Relaxed point defects in N2H8TeBr6 (Fm-3m)

Each is one defect in a periodic cell, named by the atoms that it adds and removes. Nearby atoms may have rearranged, and its site needn't be the most stable one. Unless it was free, the lattice is the bulk crystal's, which may come from another functional.

One H vacancy (Br24H31N8Te4, charge -1), loosely relaxed in r2SCAN+rVV10:
67
Lattice="0 10.6351 0 -10.6351 0 0 0 0 10.6351" pbc="T T T"
Te -10.627 0.003 0.003
Te -5.316 5.309 0.013
Br -0.034 7.935 0.004
Br -2.703 10.598 0.004
H -7.414 2.072 2.121
H -3.294 2.073 2.081
H -8.549 3.24 2.119
H -2.103 3.265 2.078
H -8.561 7.341 2.082
H -2.062 7.383 2.062
H -7.372 8.534 2.079
H -3.254 8.572 2.06
Br -0.019 5.389 2.622
Br -5.249 10.621 2.622
N -7.959 2.679 2.73
N -2.695 2.667 2.672
Br -5.26 5.368 2.695
N -7.968 7.941 2.673
N -2.673 7.963 2.654
Br -0.069 10.575 2.689
H -3.284 7.351 3.215
H -8.586 2.071 3.253
H -2.099 2.071 3.264
H -3.292 3.257 3.27
H -7.378 7.346 3.273
H -8.566 8.536 3.265
H -2.093 8.546 3.273
Te -5.313 0.036 5.308
Br -2.599 -0.001 5.301
Te -10.6 5.325 5.309
Br -5.321 7.947 5.343
Br -10.627 8.043 5.304
Br -0.052 2.628 5.39
Br -5.207 2.705 5.366
Br -2.697 5.329 5.353
Br -7.929 5.421 5.364
Br -8.009 10.588 5.389
H -8.552 2.08 7.343
H -2.066 2.062 7.39
H -3.271 3.231 7.361
H -7.367 3.269 7.362
H -7.403 7.366 7.361
H -3.257 7.377 7.371
H -8.574 8.569 7.391
H -2.069 8.569 7.373
Br -5.276 5.367 7.925
Br -0.012 10.625 7.92
N -7.965 2.67 7.95
N -2.671 2.659 7.973
Br -0.03 5.33 8.021
N -7.976 7.966 7.973
N -2.663 7.973 7.966
Br -5.311 10.6 8.018
H -7.375 2.071 8.546
H -8.566 3.258 8.545
H -3.263 2.073 8.578
H -2.083 3.269 8.558
H -8.562 7.372 8.578
H -2.07 7.378 8.562
H -7.367 8.555 8.558
H -3.261 8.565 8.56
Br -0.034 2.696 10.535
Br -7.942 10.601 10.541
Br -5.286 2.631 10.603
Br -8.006 5.353 10.611
Br -2.6 5.357 10.589
Br -5.275 8.043 10.595
